Relaxed surfaces of BaY4Ga5 (Pmma)

Miller indices refer to the conventional cell with roughly a = 4.1 Å, b = 4.3 Å, c = 58.1 Å. A slab's termination, or an adsorbate's site, needn't be the most stable one. Unless it was free, the lattice is the bulk crystal's, which may come from another functional.

A (001) slab (6 Ba, 30 Ga and 24 Y atoms, net moment 3.9 μB), relaxed in r2SCAN+rVV10:
60
Lattice="4.107 0 0 0 4.3504 0 0 0 98.3373" pbc="T T F"
Ba 1.027 2.175 7.277
Ga 3.08 0 8.723
Ga 1.027 0 10.218
Y 3.08 2.175 10.86
Y 1.027 0 13.263
Ga 3.08 2.175 13.947
Ga 1.027 2.175 15.546
Y 3.08 0 16.252
Y 1.027 2.175 18.644
Ga 3.08 0 19.337
Ga 1.027 0 20.935
Y 3.08 2.175 21.639
Y 1.027 0 24.024
Ga 3.08 2.175 24.729
Ga 1.027 2.175 26.327
Y 3.08 0 27.02
Y 1.027 2.175 29.412
Ga 3.08 0 30.118
Ga 1.027 0 31.715
Y 3.08 2.175 32.404
Y 1.027 0 34.805
Ga 3.08 2.175 35.443
Ga 1.027 2.175 36.96
Ba 3.08 0 38.384
Ba 1.027 2.175 41.701
Ga 3.08 0 43.124
Ga 1.027 0 44.649
Y 3.08 2.175 45.273
Y 1.027 0 47.678
Ga 3.08 2.175 48.37
Ga 1.027 2.175 49.967
Y 3.08 0 50.66
Y 1.027 2.175 53.065
Ga 3.08 0 53.688
Ga 1.027 0 55.213
Ba 3.08 2.175 56.637
Ba 1.027 0 59.953
Ga 3.08 2.175 61.378
Ga 1.027 2.175 62.894
Y 3.08 0 63.532
Y 1.027 2.175 65.934
Ga 3.08 0 66.622
Ga 1.027 0 68.219
Y 3.08 2.175 68.926
Y 1.027 0 71.317
Ga 3.08 2.175 72.01
Ga 1.027 2.175 73.608
Y 3.08 0 74.313
Y 1.027 2.175 76.698
Ga 3.08 0 77.402
Ga 1.027 0 79
Y 3.08 2.175 79.694
Y 1.027 0 82.085
Ga 3.08 2.175 82.791
Ga 1.027 2.175 84.39
Y 3.08 0 85.075
Y 1.027 2.175 87.477
Ga 3.08 0 88.12
Ga 1.027 0 89.614
Ba 3.08 2.175 91.06

A (001) slab with Ga4Y4 beyond the crystal's formula (6 Ba, 34 Ga and 28 Y atoms, net moment 4.9 μB), relaxed in r2SCAN+rVV10:
68
Lattice="4.107 0 0 0 4.3504 0 0 0 110.2882" pbc="T T F"
Ba 1.027 0 7.861
Ga 3.08 2.175 9.307
Ga 1.027 2.175 10.801
Y 3.08 0 11.444
Y 1.027 2.175 13.846
Ga 3.08 0 14.531
Ga 1.027 0 16.129
Y 3.08 2.175 16.838
Y 1.027 0 19.226
Ga 3.08 2.175 19.922
Ga 1.027 2.175 21.522
Y 3.08 0 22.22
Y 1.027 2.175 24.611
Ga 3.08 0 25.312
Ga 1.027 0 26.908
Y 3.08 2.175 27.609
Y 1.027 0 29.999
Ga 3.08 2.175 30.699
Ga 1.027 2.175 32.298
Y 3.08 0 32.993
Y 1.027 2.175 35.383
Ga 3.08 0 36.09
Ga 1.027 0 37.688
Y 3.08 2.175 38.376
Y 1.027 0 40.777
Ga 3.08 2.175 41.416
Ga 1.027 2.175 42.932
Ba 3.08 0 44.357
Ba 1.027 2.175 47.675
Ga 3.08 0 49.1
Ga 1.027 0 50.624
Y 3.08 2.175 51.249
Y 1.027 0 53.653
Ga 3.08 2.175 54.346
Ga 1.027 2.175 55.942
Y 3.08 0 56.635
Y 1.027 2.175 59.039
Ga 3.08 0 59.664
Ga 1.027 0 61.189
Ba 3.08 2.175 62.613
Ba 1.027 0 65.931
Ga 3.08 2.175 67.356
Ga 1.027 2.175 68.873
Y 3.08 0 69.511
Y 1.027 2.175 71.912
Ga 3.08 0 72.601
Ga 1.027 0 74.198
Y 3.08 2.175 74.905
Y 1.027 0 77.295
Ga 3.08 2.175 77.99
Ga 1.027 2.175 79.59
Y 3.08 0 80.289
Y 1.027 2.175 82.68
Ga 3.08 0 83.38
Ga 1.027 0 84.977
Y 3.08 2.175 85.677
Y 1.027 0 88.068
Ga 3.08 2.175 88.767
Ga 1.027 2.175 90.366
Y 3.08 0 91.062
Y 1.027 2.175 93.451
Ga 3.08 0 94.159
Ga 1.027 0 95.757
Y 3.08 2.175 96.442
Y 1.027 0 98.844
Ga 3.08 2.175 99.487
Ga 1.027 2.175 100.982
Ba 3.08 0 102.427

A (001) slab with BaGa beyond the crystal's formula (6 Ba, 26 Ga and 20 Y atoms, net moment 2.9 μB), relaxed in r2SCAN+rVV10:
52
Lattice="4.107 0 0 0 4.3504 0 0 0 87.5757" pbc="T T F"
Ba 1.027 0 7.263
Ga 3.08 2.175 8.709
Ga 1.027 2.175 10.204
Y 3.08 0 10.846
Y 1.027 2.175 13.251
Ga 3.08 0 13.934
Ga 1.027 0 15.532
Y 3.08 2.175 16.243
Y 1.027 0 18.629
Ga 3.08 2.175 19.326
Ga 1.027 2.175 20.928
Y 3.08 0 21.622
Y 1.027 2.175 24.011
Ga 3.08 0 24.721
Ga 1.027 0 26.318
Y 3.08 2.175 27.004
Y 1.027 0 29.407
Ga 3.08 2.175 30.045
Ga 1.027 2.175 31.561
Ba 3.08 0 32.988
Ba 1.027 2.175 36.317
Ga 3.08 0 37.743
Ga 1.027 0 39.265
Y 3.08 2.175 39.894
Y 1.027 0 42.296
Ga 3.08 2.175 42.99
Ga 1.027 2.175 44.586
Y 3.08 0 45.28
Y 1.027 2.175 47.682
Ga 3.08 0 48.31
Ga 1.027 0 49.832
Ba 3.08 2.175 51.259
Ba 1.027 0 54.587
Ga 3.08 2.175 56.014
Ga 1.027 2.175 57.531
Y 3.08 0 58.168
Y 1.027 2.175 60.572
Ga 3.08 0 61.258
Ga 1.027 0 62.855
Y 3.08 2.175 63.565
Y 1.027 0 65.953
Ga 3.08 2.175 66.648
Ga 1.027 2.175 68.249
Y 3.08 0 68.946
Y 1.027 2.175 71.332
Ga 3.08 0 72.044
Ga 1.027 0 73.642
Y 3.08 2.175 74.324
Y 1.027 0 76.729
Ga 3.08 2.175 77.371
Ga 1.027 2.175 78.867
Ba 3.08 0 80.313

A (001) slab with Ga6Y8 beyond the crystal's formula (12 Ba, 66 Ga and 56 Y atoms, net moment 7.9 μB), relaxed in r2SCAN+rVV10:
134
Lattice="4.107 0 0 0 8.7009 0 0 0 110.2882" pbc="T T F"
Ba 1.027 4.416 8.052
Ba 1.027 8.636 8.052
Ga 3.08 2.175 9.326
Ga 1.027 6.526 10.824
Ga 1.027 2.175 10.851
Y 3.08 4.391 11.472
Y 3.08 8.66 11.472
Y 1.027 6.526 13.845
Y 1.027 2.175 13.881
Ga 3.08 0.008 14.571
Ga 3.08 4.342 14.571
Ga 1.027 0.002 16.159
Ga 1.027 4.348 16.159
Y 3.08 6.526 16.847
Y 3.08 2.175 16.868
Y 1.027 -0.001 19.254
Y 1.027 4.351 19.254
Ga 3.08 2.175 19.946
Ga 3.08 6.526 19.938
Ga 1.027 2.175 21.546
Ga 1.027 6.526 21.541
Y 3.08 4.352 22.243
Y 3.08 8.7 22.243
Y 1.027 2.175 24.634
Y 1.027 6.526 24.632
Ga 3.08 0 25.332
Ga 3.08 4.35 25.332
Ga 1.027 0 26.929
Ga 1.027 4.351 26.929
Y 3.08 2.175 27.627
Y 3.08 6.526 27.627
Y 1.027 0 30.018
Y 1.027 4.35 30.018
Ga 3.08 2.175 30.716
Ga 3.08 6.526 30.716
Ga 1.027 2.175 32.316
Ga 1.027 6.526 32.316
Y 3.08 0 33.008
Y 3.08 4.351 33.008
Y 1.027 2.175 35.4
Y 1.027 6.526 35.399
Ga 3.08 0 36.103
Ga 3.08 4.35 36.103
Ga 1.027 0 37.701
Ga 1.027 4.35 37.701
Y 3.08 2.175 38.388
Y 3.08 6.526 38.388
Y 1.027 0 40.787
Y 1.027 4.35 40.787
Ga 3.08 2.175 41.428
Ga 3.08 6.526 41.429
Ga 1.027 2.175 42.942
Ga 1.027 6.526 42.942
Ba 3.08 0 44.367
Ba 3.08 4.35 44.367
Ba 1.027 2.175 47.679
Ba 1.027 6.526 47.679
Ga 3.08 0 49.104
Ga 3.08 4.35 49.104
Ga 1.027 0 50.625
Ga 1.027 4.35 50.625
Y 3.08 2.175 51.253
Y 3.08 6.526 51.253
Y 1.027 0 53.655
Y 1.027 4.35 53.655
Ga 3.08 2.175 54.346
Ga 3.08 6.526 54.346
Ga 1.027 2.175 55.942
Ga 1.027 6.526 55.942
Y 3.08 0 56.634
Y 3.08 4.35 56.634
Y 1.027 2.175 59.035
Y 1.027 6.526 59.035
Ga 3.08 0 59.664
Ga 3.08 4.35 59.664
Ga 1.027 0 61.184
Ga 1.027 4.35 61.184
Ba 3.08 2.175 62.609
Ba 3.08 6.526 62.609
Ba 1.027 0 65.922
Ba 1.027 4.35 65.922
Ga 3.08 2.175 67.346
Ga 3.08 6.526 67.346
Ga 1.027 2.175 68.86
Ga 1.027 6.526 68.86
Y 3.08 0 69.501
Y 3.08 4.35 69.501
Y 1.027 2.175 71.9
Y 1.027 6.526 71.9
Ga 3.08 0 72.587
Ga 3.08 4.35 72.587
Ga 1.027 0 74.185
Ga 1.027 4.35 74.185
Y 3.08 2.175 74.889
Y 3.08 6.526 74.889
Y 1.027 0 77.28
Y 1.027 4.35 77.28
Ga 3.08 2.175 77.972
Ga 3.08 6.526 77.972
Ga 1.027 2.175 79.573
Ga 1.027 6.526 79.572
Y 3.08 0 80.27
Y 3.08 4.35 80.27
Y 1.027 2.175 82.661
Y 1.027 6.526 82.661
Ga 3.08 0 83.359
Ga 3.08 4.35 83.359
Ga 1.027 0 84.957
Ga 1.027 4.35 84.957
Y 3.08 2.175 85.656
Y 3.08 6.526 85.654
Y 1.027 0.001 88.045
Y 1.027 4.349 88.045
Ga 3.08 2.175 88.748
Ga 3.08 6.526 88.742
Ga 1.027 6.526 90.342
Ga 1.027 2.175 90.35
Y 3.08 0.001 91.035
Y 3.08 4.35 91.035
Y 1.027 2.175 93.441
Y 1.027 6.526 93.42
Ga 3.08 4.352 94.13
Ga 3.08 8.699 94.13
Ga 1.027 4.359 95.718
Ga 1.027 8.693 95.718
Y 3.08 2.175 96.443
Y 3.08 6.526 96.407
Y 1.027 0.041 98.816
Y 1.027 4.31 98.816
Ga 3.08 6.526 99.437
Ga 3.08 2.175 99.464
Ga 1.027 6.526 100.962
Ba 3.08 0.065 102.236
Ba 3.08 4.285 102.236

A (001) slab with Y2 beyond the crystal's formula (6 Ba, 30 Ga and 26 Y atoms, net moment 5.6 μB), relaxed in r2SCAN+rVV10:
62
Lattice="4.107 0 0 0 4.3504 0 0 0 103.1475" pbc="T T F"
Ba 3.08 0 7.514
Y 1.027 2.175 10.315
Ga 3.08 0 10.955
Ga 1.027 0 12.58
Y 3.08 2.175 13.263
Y 1.027 0 15.656
Ga 3.08 2.175 16.358
Ga 1.027 2.175 17.955
Y 3.08 0 18.65
Y 1.027 2.175 21.049
Ga 3.08 0 21.741
Ga 1.027 0 23.338
Y 3.08 2.175 24.044
Y 1.027 0 26.431
Ga 3.08 2.175 27.133
Ga 1.027 2.175 28.733
Y 3.08 0 29.426
Y 1.027 2.175 31.818
Ga 3.08 0 32.524
Ga 1.027 0 34.122
Y 3.08 2.175 34.81
Y 1.027 0 37.212
Ga 3.08 2.175 37.851
Ga 1.027 2.175 39.367
Ba 3.08 0 40.792
Ba 1.027 2.175 44.104
Ga 3.08 0 45.528
Ga 1.027 0 47.052
Y 3.08 2.175 47.679
Y 1.027 0 50.082
Ga 3.08 2.175 50.775
Ga 1.027 2.175 52.372
Y 3.08 0 53.066
Y 1.027 2.175 55.468
Ga 3.08 0 56.096
Ga 1.027 0 57.619
Ba 3.08 2.175 59.043
Ba 1.027 0 62.356
Ga 3.08 2.175 63.78
Ga 1.027 2.175 65.297
Y 3.08 0 65.936
Y 1.027 2.175 68.337
Ga 3.08 0 69.025
Ga 1.027 0 70.623
Y 3.08 2.175 71.33
Y 1.027 0 73.721
Ga 3.08 2.175 74.415
Ga 1.027 2.175 76.015
Y 3.08 0 76.716
Y 1.027 2.175 79.103
Ga 3.08 0 79.809
Ga 1.027 0 81.407
Y 3.08 2.175 82.099
Y 1.027 0 84.497
Ga 3.08 2.175 85.193
Ga 1.027 2.175 86.79
Y 3.08 0 87.492
Y 1.027 2.175 89.884
Ga 3.08 0 90.567
Ga 1.027 0 92.193
Y 3.08 2.175 92.832
Ba 1.027 0 95.633

A (001) slab with Ba3Ga3 beyond the crystal's formula (10 Ba, 38 Ga and 28 Y atoms, net moment 4.9 μB), relaxed in r2SCAN+rVV10:
76
Lattice="4.107 0 0 0 4.3504 0 0 0 124.0269" pbc="T T F"
Ba 1.027 2.175 7.086
Ga 3.08 0 8.57
Ga 1.027 0 9.881
Ba 3.08 2.175 11.366
Ba 1.027 0 14.739
Ga 3.08 2.175 16.17
Ga 1.027 2.175 17.676
Y 3.08 0 18.323
Y 1.027 2.175 20.715
Ga 3.08 0 21.405
Ga 1.027 0 23.002
Y 3.08 2.175 23.709
Y 1.027 0 26.099
Ga 3.08 2.175 26.794
Ga 1.027 2.175 28.393
Y 3.08 0 29.092
Y 1.027 2.175 31.483
Ga 3.08 0 32.183
Ga 1.027 0 33.78
Y 3.08 2.175 34.48
Y 1.027 0 36.871
Ga 3.08 2.175 37.57
Ga 1.027 2.175 39.17
Y 3.08 0 39.864
Y 1.027 2.175 42.254
Ga 3.08 0 42.961
Ga 1.027 0 44.558
Y 3.08 2.175 45.246
Y 1.027 0 47.647
Ga 3.08 2.175 48.286
Ga 1.027 2.175 49.802
Ba 3.08 0 51.227
Ba 1.027 2.175 54.545
Ga 3.08 0 55.97
Ga 1.027 0 57.493
Y 3.08 2.175 58.119
Y 1.027 0 60.522
Ga 3.08 2.175 61.215
Ga 1.027 2.175 62.812
Y 3.08 0 63.505
Y 1.027 2.175 65.908
Ga 3.08 0 66.534
Ga 1.027 0 68.057
Ba 3.08 2.175 69.482
Ba 1.027 0 72.8
Ga 3.08 2.175 74.225
Ga 1.027 2.175 75.741
Y 3.08 0 76.38
Y 1.027 2.175 78.781
Ga 3.08 0 79.469
Ga 1.027 0 81.066
Y 3.08 2.175 81.773
Y 1.027 0 84.163
Ga 3.08 2.175 84.857
Ga 1.027 2.175 86.457
Y 3.08 0 87.156
Y 1.027 2.175 89.547
Ga 3.08 0 90.247
Ga 1.027 0 91.844
Y 3.08 2.175 92.544
Y 1.027 0 94.935
Ga 3.08 2.175 95.634
Ga 1.027 2.175 97.233
Y 3.08 0 97.928
Y 1.027 2.175 100.318
Ga 3.08 0 101.024
Ga 1.027 0 102.622
Y 3.08 2.175 103.311
Y 1.027 0 105.704
Ga 3.08 2.175 106.351
Ga 1.027 2.175 107.857
Ba 3.08 0 109.288
Ba 1.027 2.175 112.661
Ga 3.08 0 114.146
Ga 1.027 0 115.456
Ba 3.08 2.175 116.941
